Relaxed structures from a DFT study of these cases:
- S in place of one Al atom in the top plane of the Al/Ir-terminated IrAl(110) surface
- S in place of one Al atom 2.2 Å below the Al/Ir-terminated IrAl(110) surface
- S in place of one Al atom 4.4 Å below the Al/Ir-terminated IrAl(110) surface

They can include metastable forms, forms that only their symmetry keeps from distorting, and reference structures, such as a clean host or a free molecule. Many lattices were held, and may come from another functional. Learned potentials proposed many of the starting structures, and made any amorphous part.

A slab (23 Al, 24 Ir and 1 S atoms), relaxed in rev-vdW-DF2 with the first 16 atoms held:
48
Lattice="7.3646 0 0 -2.4549 6.9434 0 0 0 24.1" pbc="T T F"
Al 3.682 0 5.5
Ir 6.137 0.868 5.5
Al 1.227 1.736 5.5
Ir 3.682 2.604 5.5
Al -1.227 3.472 5.5
Ir 1.227 4.34 5.5
Al 3.682 5.207 5.5
Ir -1.227 6.075 5.5
Al 0 0 7.626
Ir 2.455 0.868 7.626
Al 4.91 1.736 7.626
Ir 0 2.604 7.626
Al 2.455 3.472 7.626
Ir 4.91 4.34 7.626
Al 0 5.207 7.626
Ir 2.455 6.075 7.626
Al 1.227 1.735 9.738
Al -1.226 3.471 9.737
Al 3.683 5.209 9.738
Ir -1.225 6.074 9.745
Al 1.229 6.942 9.737
Ir 6.133 0.871 9.751
Ir 3.682 2.604 9.758
Ir 1.23 4.338 9.758
Al 7.359 0.005 11.882
Ir 2.45 0.857 11.852
Al 4.904 1.741 11.91
Ir -0.009 2.591 11.861
Al 2.459 3.47 11.898
Ir 4.919 4.348 11.853
Al 0.012 5.2 11.895
Ir 2.465 6.089 11.861
Ir 1.219 4.347 13.927
Ir -1.242 6.088 13.936
Ir 6.15 0.861 13.993
Al 1.251 1.759 14.013
Ir 3.702 2.591 13.952
Al -1.221 3.473 14.036
Al 3.67 5.179 14.013
Al 1.23 6.938 14.035
Ir 2.43 0.867 16.001
Ir 0.08 2.629 16.019
Ir 4.902 4.364 16.002
Ir 2.457 5.993 16.018
Al 7.326 0.027 16.219
Al 4.933 1.721 16.187
Al -0.156 5.318 16.252
S 1.606 4.074 17.192

A slab (23 Al, 24 Ir and 1 S atoms), relaxed in rev-vdW-DF2 with the first 16 atoms held:
48
Lattice="7.3646 0 0 -2.4549 6.9434 0 0 0 24.1" pbc="T T F"
Al 3.682 0 5.5
Ir 6.137 0.868 5.5
Al 1.227 1.736 5.5
Ir 3.682 2.604 5.5
Al -1.227 3.472 5.5
Ir 1.227 4.34 5.5
Al 3.682 5.207 5.5
Ir -1.227 6.075 5.5
Al 0 0 7.626
Ir 2.455 0.868 7.626
Al 4.91 1.736 7.626
Ir 0 2.604 7.626
Al 2.455 3.472 7.626
Ir 4.91 4.34 7.626
Al 0 5.207 7.626
Ir 2.455 6.075 7.626
Al 1.223 1.729 9.738
Al 6.134 3.465 9.736
Al 3.678 5.202 9.735
Al 1.222 6.938 9.736
Ir 6.13 0.862 9.751
Ir 3.677 2.598 9.757
Ir 1.223 4.333 9.757
Ir -1.23 6.068 9.751
Ir 2.441 0.848 11.861
Al 4.893 1.732 11.898
Ir -0.014 2.584 11.861
Al 2.447 3.46 11.895
Ir 4.907 4.334 11.853
Al 0.003 5.191 11.898
Ir 2.451 6.071 11.853
Al 4.904 6.935 11.885
Ir 3.69 2.588 13.946
Ir 1.21 4.341 13.946
Ir 6.116 0.833 13.955
Al 1.241 1.755 14.024
Al 6.13 3.451 14.041
Al 3.661 5.177 14.007
Ir -1.253 6.043 13.955
Al 1.211 6.929 14.041
Ir 2.417 0.858 16.013
Ir 0.004 2.565 16.013
Ir 4.818 4.329 16.067
Ir 2.476 5.986 16.067
Al 0 0 16.191
Al 4.937 1.689 16.203
Al -0.052 5.217 16.203
S 2.838 4.014 17.242

A slab (23 Al, 24 Ir and 1 S atoms), relaxed in rev-vdW-DF2 with the first 16 atoms held:
48
Lattice="7.3646 0 0 -2.4549 6.9434 0 0 0 24.1" pbc="T T F"
Al 3.682 0 5.5
Ir 6.137 0.868 5.5
Al 1.227 1.736 5.5
Ir 3.682 2.604 5.5
Al -1.227 3.472 5.5
Ir 1.227 4.34 5.5
Al 3.682 5.207 5.5
Ir -1.227 6.075 5.5
Al 0 0 7.626
Ir 2.455 0.868 7.626
Al 4.91 1.736 7.626
Ir 0 2.604 7.626
Al 2.455 3.472 7.626
Ir 4.91 4.34 7.626
Al 0 5.207 7.626
Ir 2.455 6.075 7.626
Ir 6.133 0.861 9.739
Al 1.226 1.739 9.749
Ir 3.677 2.598 9.739
Al -1.226 3.474 9.741
Ir 1.232 4.351 9.747
Al 3.686 5.207 9.749
Ir -1.218 6.083 9.747
Al 1.227 6.942 9.741
Ir 0.028 2.589 11.821
Ir 4.886 4.361 11.821
Al 0.005 0 11.893
Ir 2.474 0.859 11.865
Al 4.925 1.758 11.871
Al 2.453 3.477 11.892
Al -0.02 5.18 11.932
Ir 2.44 6.091 11.865
Ir 6.14 0.892 13.948
Ir 3.703 2.615 13.947
Al 1.261 1.709 14.013
Ir 1.244 4.326 13.977
Al 3.645 5.23 14.012
Ir -1.246 6.087 13.978
Al 1.221 6.935 14.073
S 6.004 3.285 14.427
Ir 2.438 0.893 16.075
Ir 0.044 2.566 16.066
Ir 4.857 4.369 16.066
Ir 2.484 6.067 16.074
Al 0.03 5.251 16.304
Al 2.439 3.482 16.376
Al -2.44 6.933 16.376
Al 4.866 1.674 16.461

A slab (23 Al, 24 Ir and 1 S atoms), relaxed in rev-vdW-DF2 with the first 16 atoms held:
48
Lattice="7.3646 0 0 -2.4549 6.9434 0 0 0 24.1" pbc="T T F"
Al 3.682 0 5.5
Ir 6.137 0.868 5.5
Al 1.227 1.736 5.5
Ir 3.682 2.604 5.5
Al -1.227 3.472 5.5
Ir 1.227 4.34 5.5
Al 3.682 5.207 5.5
Ir -1.227 6.075 5.5
Al 0 0 7.626
Ir 2.455 0.868 7.626
Al 4.91 1.736 7.626
Ir 0 2.604 7.626
Al 2.455 3.472 7.626
Ir 4.91 4.34 7.626
Al 0 5.207 7.626
Ir 2.455 6.075 7.626
Al 3.681 0.002 9.74
Ir 6.113 0.886 9.722
Al -1.224 3.471 9.74
Al 3.695 5.226 9.721
Ir -1.202 6.058 9.722
Al 1.21 1.71 9.769
Ir 3.671 2.617 9.757
Ir 1.244 4.333 9.757
Ir 2.478 0.865 11.877
Al 4.887 1.752 11.877
Ir -0.01 2.624 11.877
Al 2.446 3.458 11.917
Ir 4.902 4.355 11.869
Al 0.024 5.191 11.876
Ir 2.473 6.073 11.869
S 4.808 6.799 12.187
Ir -1.232 6.074 13.95
Ir 6.139 0.863 13.95
Ir 3.695 2.592 13.982
Ir 1.213 4.347 13.983
Al 1.251 1.769 14.085
Al 6.133 3.467 14.084
Al 3.64 5.146 14.142
Al 1.226 6.938 14.084
Ir 2.445 0.84 16.071
Ir -0.021 2.584 16.072
Ir 4.921 4.334 16.091
Ir 2.448 6.084 16.091
Al 2.446 3.457 16.337
Al 4.881 1.74 16.382
Al 0.015 5.18 16.382
Al 4.904 6.933 16.37
